Relaxed surfaces of KGaGe (P63/mmc)

Miller indices refer to the conventional cell with roughly a = 4.3 Å, c = 10.9 Å. A slab's termination, or an adsorbate's site, needn't be the most stable one. Unless it was free, the lattice is the bulk crystal's, which may come from another functional.

A (0001) slab (4 Ga, 4 Ge and 4 K atoms), relaxed in r2SCAN:
12
Lattice="4.2179 0 0 0 7.3056 0 0 0 26.4209" pbc="T T F"
K 0 7.222 8.173
Ge 2.109 1.225 10.441
Ga 0 2.461 10.42
Ge 0 4.865 10.582
Ga 2.109 6.061 10.552
K 0 0.033 13.21
K 2.109 3.62 13.211
Ge 2.109 6.093 15.838
Ga 0 4.897 15.869
Ga 2.109 1.192 16.001
Ge 0 2.428 15.98
K 2.109 3.736 18.248

A (0001) slab (2 Ga, 2 Ge and 2 K atoms), relaxed in r2SCAN with the first 3 atoms held:
6
Lattice="4.2179 0 0 -2.1089 3.6528 0 0 0 23.7057" pbc="T T F"
Ge 2.109 1.218 10.495
Ga 0 2.435 10.495
K 0 0 13.21
K 0 0 7.87
Ge 0 2.435 15.742
Ga 2.109 1.218 16.124

A (0001) slab (2 Ga, 2 Ge and 2 K atoms), relaxed in r2SCAN with the first 3 atoms held:
6
Lattice="4.2179 0 0 -2.1089 3.6528 0 0 0 23.7057" pbc="T T F"
Ge 2.109 1.218 10.495
Ga 0 2.435 10.495
K 0 0 13.21
K 0 0 7.894
Ge 0 2.435 15.771
Ga 2.109 1.218 16.026

A (11-24) slab (14 Ga, 14 Ge and 14 K atoms), relaxed in r2SCAN:
42
Lattice="7.3056 0 0 0 13.7522 0 0 0 25.5534" pbc="T T F"
K 0.121 1.612 7.479
Ge 5.96 5.267 7.527
K 7.185 8.488 7.479
Ge 1.345 12.143 7.527
Ga 0.8 4.787 8.296
Ga 6.505 11.663 8.296
K 3.701 0.361 9.352
Ge 2.608 3.743 9.419
Ga 5.101 3.876 9.351
K 3.604 7.237 9.352
Ge 4.698 10.619 9.419
Ga 2.205 10.752 9.351
Ge 6.149 2.471 11.033
Ge 1.156 9.347 11.033
Ga 1.284 2.528 11.066
Ga 6.022 9.404 11.066
K 7.238 6.044 11.276
K 0.068 12.92 11.276
Ge 2.506 1.259 12.777
Ga 4.925 1.259 12.777
K 3.653 4.697 12.777
Ga 2.381 8.135 12.777
Ge 4.799 8.135 12.777
K 3.653 11.573 12.777
K 0.068 3.349 14.277
K 7.238 10.225 14.277
Ge 6.149 0.046 14.521
Ge 1.156 6.922 14.521
Ga 6.022 6.865 14.487
Ga 1.284 13.741 14.487
Ge 4.698 5.65 16.135
Ge 2.608 12.526 16.135
K 3.701 2.156 16.202
Ga 2.205 5.517 16.202
K 3.604 9.032 16.202
Ga 5.101 12.393 16.202
Ga 6.505 4.607 17.257
Ga 0.8 11.483 17.257
Ge 1.345 4.126 18.027
Ge 5.96 11.002 18.027
K 0.121 0.905 18.074
K 7.185 7.781 18.074

A (11-23) slab (24 Ga, 24 Ge and 24 K atoms), relaxed in r2SCAN:
72
Lattice="13.0894 0 0 -4.0775 14.0307 0 0 0 26.4938" pbc="T T F"
K 4.55 1.14 7.771
Ge -0.671 6.01 7.797
Ge -2.369 13.162 8.007
K 8.725 6.457 8.29
K 6.831 13.5 8.427
Ga 0.71 1.073 8.818
Ge 5.4 6.768 8.823
Ga -1.465 7.971 8.753
Ge 3.408 13.813 8.875
K 2.181 4.729 9.167
K 0.268 11.246 9.235
Ga 3.599 11.62 9.645
Ga 5.61 4.601 9.655
Ga -1.347 4.964 9.895
Ga -3.212 11.967 9.979
Ge -0.65 2.557 10.059
Ge -2.667 9.533 10.081
K 8.937 2.662 10.44
K 6.94 9.645 10.431
Ga 4.115 7.301 10.833
Ga 6.165 0.256 10.89
Ge 5.325 2.626 10.927
Ge 3.404 9.696 10.989
K 0.519 7.701 11.477
K 2.557 0.644 11.574
Ga 11.89 0.984 11.836
Ge 8.445 12.657 11.824
Ge 10.506 5.665 11.864
Ga 9.854 8.007 11.883
K 7.019 5.919 12.452
K 5.003 12.907 12.478
Ge 3.364 5.981 12.735
Ga 4.032 3.658 12.759
Ga 2.05 10.673 12.787
Ge 1.354 12.989 12.796
K 0.408 3.947 13.212
K -1.59 10.925 13.282
Ge 10.553 1.883 13.697
Ga 9.858 4.2 13.706
Ga 7.876 11.214 13.735
Ge 8.543 8.891 13.759
K 6.905 1.965 14.016
K 4.889 8.953 14.042
Ga 2.054 6.865 14.611
Ge 1.401 9.207 14.63
Ge 3.462 2.216 14.67
Ga 0.017 13.888 14.658
K 0.338 0.197 14.92
K -1.701 7.171 15.017
Ge 8.503 5.176 15.505
Ga 9.82 0.585 15.604
Ge 6.583 12.246 15.566
Ga 7.793 7.572 15.66
K 4.968 5.227 16.063
K 2.97 12.21 16.054
Ge 1.485 5.339 16.413
Ge -0.532 12.315 16.435
Ga 2.03 2.905 16.515
Ga 0.165 9.908 16.599
Ga 8.308 3.252 16.849
Ga 6.297 10.271 16.838
K 11.64 3.627 17.259
K 9.727 10.143 17.327
Ge 8.499 1.059 17.619
Ga 0.283 6.901 17.74
Ge 6.508 8.104 17.671
Ga -1.892 13.799 17.676
K 5.077 1.372 18.067
K 3.183 8.415 18.204
Ge 1.187 1.71 18.487
Ge -0.511 8.862 18.697
K 7.357 13.732 18.723

A (10-13) slab (20 Ga, 20 Ge and 20 K atoms), relaxed in r2SCAN:
60
Lattice="8.4358 0 0 2.1089 15.4288 0 0 0 28.4168" pbc="T T F"
K 8.426 0.389 7.65
Ga 8.425 4.073 7.756
Ga 4.213 2.95 8.414
Ge 1.919 2.85 8.872
Ge 6.506 2.852 8.886
K 2.085 6.578 8.892
K 6.333 6.553 8.962
Ge 2.093 10.324 9.13
Ge 6.316 9.921 9.738
Ga 4.041 9.23 10.066
Ga 8.588 9.236 10.094
K 4.246 12.792 10.316
K 8.394 12.795 10.318
Ga 2.139 0.988 10.489
Ga 6.292 0.991 10.502
Ge 8.436 0.109 11.316
Ge 4.212 0.138 11.405
K 8.444 3.816 11.633
K 4.207 3.825 11.715
Ge 4.243 7.442 11.8
Ge 8.415 7.436 11.812
Ga 2.117 6.608 12.654
Ga 6.322 6.559 12.655
K 2.114 10.24 12.913
K 6.324 10.232 13.064
Ga 2.11 13.846 13.095
Ga 6.321 13.857 13.142
Ge 4.209 13.011 14.007
Ge 8.441 13.052 14.026
K 2.109 1.228 14.208
K 6.327 1.228 14.208
Ge 6.322 4.833 14.391
Ge 2.118 4.874 14.409
Ga 4.217 4.039 15.322
Ga 8.442 4.029 15.274
K 8.439 7.654 15.353
K 4.213 7.645 15.504
Ga 4.21 11.278 15.763
Ga 8.44 11.326 15.762
Ge 2.084 10.443 16.617
Ge 6.348 10.449 16.605
K 2.12 14.06 16.702
K 6.319 14.07 16.784
Ge 8.442 2.319 17.011
Ge 4.218 2.348 17.101
Ga 2.079 1.469 17.928
Ga 6.362 1.466 17.914
K 2.08 5.093 18.1
K 6.368 5.09 18.099
Ga 6.174 8.649 18.323
Ga 2.286 8.656 18.35
Ge 8.447 7.964 18.679
Ge 4.234 7.561 19.286
K 4.242 11.307 19.525
K 8.43 11.333 19.455
Ge 4.408 15.035 19.545
Ge 8.256 15.034 19.531
Ga 2.113 14.935 20.002
Ga 6.338 13.812 20.66
K 4.228 2.067 20.767

A (10-13) slab (20 Ga, 20 Ge and 20 K atoms), relaxed in r2SCAN:
60
Lattice="8.4358 0 0 2.1089 15.4288 0 0 0 28.4168" pbc="T T F"
K 8.435 0.506 7.602
Ga 8.438 4.185 7.787
Ga 4.22 3.038 8.426
Ge 1.92 2.933 8.883
Ge 6.519 2.936 8.885
K 2.095 6.667 8.998
K 6.338 6.661 9.01
Ge 2.108 10.288 9.442
Ge 6.326 10.22 9.493
Ga 4.195 9.248 10.181
Ga 8.456 9.259 10.196
K 4.264 12.862 10.193
K 8.388 12.863 10.193
Ga 2.143 1.053 10.471
Ga 6.292 1.055 10.472
Ge 8.435 0.161 11.279
Ge 4.217 0.195 11.385
K 8.438 3.834 11.672
K 4.216 3.84 11.756
Ge 4.218 7.394 11.84
Ge 8.435 7.404 11.858
Ga 2.11 6.559 12.723
Ga 6.325 6.556 12.72
K 2.111 10.238 12.947
K 6.325 10.235 12.96
Ga 2.108 13.871 13.026
Ga 6.328 13.88 13.081
Ge 4.211 13.051 13.945
Ge 8.443 13.053 13.949
K 2.109 1.228 14.208
K 6.327 1.228 14.208
Ge 2.116 4.834 14.471
Ge 6.32 4.833 14.468
Ga 8.435 4.005 15.336
Ga 4.218 4.014 15.391
K 4.216 7.648 15.469
K 8.438 7.65 15.457
Ga 4.217 11.326 15.694
Ga 8.438 11.329 15.696
Ge 2.108 10.491 16.577
Ge 6.328 10.481 16.558
K 2.111 14.045 16.661
K 6.325 14.051 16.745
Ge 8.436 2.261 17.032
Ge 4.218 2.296 17.137
Ga 2.075 1.404 17.946
Ga 6.361 1.402 17.945
K 2.063 5.024 18.224
K 6.375 5.022 18.224
Ga 2.132 8.637 18.236
Ga 6.307 8.627 18.221
Ge 8.437 7.665 18.924
Ge 4.219 7.598 18.975
K 4.232 11.218 19.419
K 8.425 11.225 19.407
Ge 8.244 14.949 19.532
Ge 4.407 14.952 19.533
Ga 2.107 14.847 19.99
Ga 6.325 13.7 20.63
K 4.219 1.951 20.815
